Relaxed point defects in Zr6ON5 (P63/mcm)

Each is one defect in a periodic cell, named by the atoms that it adds and removes. Nearby atoms may have rearranged, and its site needn't be the most stable one. Unless it was free, the lattice is the bulk crystal's, which may come from another functional.

One N vacancy (N29O6Zr36), relaxed in r2SCAN:
71
Lattice="-8.3619 -4.8277 0 8.3619 -4.8277 0 0 0 10.9543" pbc="T T T"
O -2.84 -4.798 0
O 2.84 -4.798 0
N -5.56 -3.227 0
N 0 -3.201 0
N 5.56 -3.227 0
N 2.787 -1.609 0.028
O 0 -0.06 0
Zr -0.935 -8.003 1.302
Zr -3.7 -6.484 1.295
Zr 1.823 -6.464 1.302
Zr -6.471 -4.79 1.295
Zr -0.889 -4.845 1.302
Zr 4.709 -4.826 1.308
Zr -3.75 -3.165 1.308
Zr 1.81 -3.209 1.295
Zr -0.959 -1.665 1.308
N 3.738 -6.441 2.748
N -4.657 -4.823 2.739
N 6.489 -4.845 2.748
N -1.866 -3.197 2.748
N 3.726 -3.211 2.739
N 0.931 -1.621 2.739
N 0.927 -8.041 2.765
N -1.853 -6.437 2.765
N 0.926 -4.832 2.765
Zr -0.957 -7.994 4.179
Zr -3.751 -6.485 4.171
Zr 1.827 -6.487 4.179
Zr -6.445 -4.833 4.171
Zr -0.87 -4.83 4.179
Zr 4.7 -4.83 4.179
Zr -3.742 -3.17 4.179
Zr 1.834 -3.165 4.171
Zr -0.958 -1.655 4.179
O 0 -9.654 5.477
N 0 -6.437 5.477
O -2.786 -4.828 5.477
O 2.786 -4.828 5.477
N -5.575 -3.218 5.477
N 0 -3.219 5.477
N 5.575 -3.218 5.477
N -2.787 -1.609 5.476
N 2.787 -1.609 5.479
Zr 0.957 -7.994 6.776
Zr -1.827 -6.487 6.776
Zr 3.751 -6.485 6.784
Zr -4.7 -4.83 6.775
Zr 0.87 -4.83 6.776
Zr 6.445 -4.833 6.784
Zr -1.834 -3.165 6.784
Zr 3.742 -3.17 6.775
Zr 0.958 -1.655 6.775
N -0.927 -8.041 8.189
N -3.738 -6.441 8.206
N 1.853 -6.437 8.189
N -6.489 -4.845 8.206
N -0.926 -4.832 8.189
N 4.657 -4.823 8.215
N -3.726 -3.211 8.215
N 1.866 -3.197 8.206
N -0.931 -1.621 8.215
Zr -4.709 -4.826 9.647
Zr 3.75 -3.165 9.647
Zr 0.959 -1.665 9.647
Zr 0.935 -8.003 9.652
Zr -1.823 -6.464 9.652
Zr 3.7 -6.484 9.659
Zr 0.889 -4.845 9.652
Zr 6.471 -4.79 9.659
Zr -1.81 -3.209 9.659
N -2.787 -1.609 10.927
